Relaxed structures: Na(110) on TaN(10−10) (tungsten carbide structure)

The metal film is strained to fit the substrate, and the learned potential PET-MAD placed it. DFT then relaxed the substrate's upper half and the film's two nearest planes, with the rest of the film rigid.

The strained film alone (28 Na atoms), relaxed in r2SCAN+rVV10:
28
Lattice="-5.8596 0 0 2.9298 -14.4001 0 0 0 30.9647" pbc="T T F"
Na -1.486 -8.692 16.298
Na -4.418 -2.589 16.318
Na -1.489 -0.423 16.341
Na 1.441 -10.792 16.401
Na -4.42 -6.635 16.425
Na -1.491 -12.824 16.457
Na -1.492 -4.575 16.455
Na 1.175 -12.824 19.415
Na -1.754 -10.745 19.406
Na 1.174 -8.708 19.406
Na -1.751 -6.661 19.406
Na -4.681 -4.579 19.417
Na -1.759 -2.514 19.404
Na -4.689 -0.494 19.403
Na -1.914 -12.817 22.459
Na 1.016 -10.76 22.459
Na -1.914 -8.703 22.459
Na 1.016 -6.646 22.459
Na -1.914 -4.588 22.459
Na -4.844 -2.531 22.459
Na -1.914 -0.474 22.459
Na 1.016 -12.817 25.436
Na -1.914 -10.76 25.436
Na 1.016 -8.703 25.436
Na -1.914 -6.646 25.436
Na -4.844 -4.588 25.436
Na -1.914 -2.531 25.436
Na -4.844 -0.474 25.436

The substrate's slab alone (40 N and 40 Ta atoms), relaxed in r2SCAN+rVV10:
80
Lattice="-5.8596 0 0 2.9298 -14.4001 0 0 0 30.9647" pbc="T T F"
N -2.955 -11.538 5.5
N -0.025 -11.538 5.5
N -2.955 -8.658 5.5
N -0.025 -8.658 5.5
N -2.955 -5.778 5.5
N -0.025 -5.778 5.5
N -2.955 -2.898 5.5
N -0.025 -2.898 5.5
N -2.955 -0.018 5.5
N -0.025 -0.018 5.5
Ta -1.488 -12.977 5.958
Ta 1.441 -12.977 5.958
Ta -1.488 -10.097 5.958
Ta 1.441 -10.097 5.958
Ta -1.488 -7.217 5.958
Ta 1.441 -7.217 5.958
Ta -4.418 -4.337 5.958
Ta -1.488 -4.337 5.958
Ta -4.418 -1.457 5.958
Ta -1.488 -1.457 5.958
Ta -2.93 -11.521 8.303
Ta 0 -11.521 8.303
Ta -2.93 -8.641 8.303
Ta 0 -8.641 8.303
Ta -2.93 -5.761 8.303
Ta 0 -5.761 8.303
Ta -2.93 -2.881 8.303
Ta 0 -2.881 8.303
Ta -2.93 -0.001 8.303
Ta 0 -0.001 8.303
N -1.465 -12.96 9.175
N 1.465 -12.96 9.175
N -1.465 -10.08 9.175
N 1.465 -10.08 9.175
N -1.465 -7.2 9.175
N 1.465 -7.2 9.175
N -4.395 -4.32 9.175
N -1.465 -4.32 9.175
N -4.395 -1.44 9.175
N -1.465 -1.44 9.175
Ta -1.465 -11.52 10.866
Ta 1.465 -11.52 10.866
Ta -1.465 -8.64 10.866
Ta 1.465 -8.64 10.866
Ta -4.395 -5.76 10.866
Ta -1.465 -5.76 10.866
Ta -4.395 -2.88 10.866
Ta -1.465 -2.88 10.866
Ta -4.395 0 10.866
Ta -1.465 0 10.866
N -2.929 -12.96 11.704
N 0 -12.96 11.704
N -2.929 -10.08 11.704
N 0 -10.08 11.704
N -2.929 -7.2 11.704
N 0 -7.2 11.704
N -2.929 -4.32 11.704
N 0 -4.32 11.704
N -2.929 -1.44 11.704
N 0 -1.44 11.704
Ta -2.929 -11.521 13.458
Ta 0 -11.521 13.458
Ta -2.929 -8.641 13.458
Ta 0 -8.641 13.458
Ta -2.929 -5.761 13.458
Ta 0 -5.761 13.458
Ta -2.929 -2.881 13.458
Ta 0 -2.881 13.458
Ta -2.929 -0.001 13.458
Ta 0 -0.001 13.458
N -1.465 -12.961 14.061
N 1.465 -12.961 14.061
N -1.465 -10.081 14.061
N 1.465 -10.081 14.061
N -1.465 -7.201 14.061
N 1.465 -7.201 14.061
N -4.395 -4.321 14.061
N -1.465 -4.321 14.061
N -4.395 -1.44 14.061
N -1.465 -1.44 14.061

The strained film alone (28 Na atoms), relaxed in r2SCAN+rVV10:
28
Lattice="-5.8596 0 0 2.9298 -14.4001 0 0 0 30.9647" pbc="T T F"
Na -1.996 -12.827 16.294
Na 0.934 -10.769 16.294
Na -1.996 -8.712 16.294
Na 0.934 -6.655 16.294
Na -1.996 -4.598 16.294
Na -4.926 -2.541 16.294
Na -1.996 -0.484 16.294
Na 0.934 -12.827 19.271
Na -1.996 -10.769 19.271
Na 0.934 -8.712 19.271
Na -1.996 -6.655 19.271
Na 0.934 -4.598 19.271
Na -1.996 -2.541 19.271
Na -4.926 -0.484 19.271
Na -1.996 -12.827 22.247
Na 0.934 -10.769 22.247
Na -1.996 -8.712 22.247
Na 0.934 -6.655 22.247
Na -1.996 -4.598 22.247
Na -4.926 -2.541 22.247
Na -1.996 -0.484 22.247
Na 0.934 -12.827 25.224
Na -1.996 -10.769 25.224
Na 0.934 -8.712 25.224
Na -1.996 -6.655 25.224
Na 0.934 -4.598 25.224
Na -1.996 -2.541 25.224
Na -4.926 -0.484 25.224
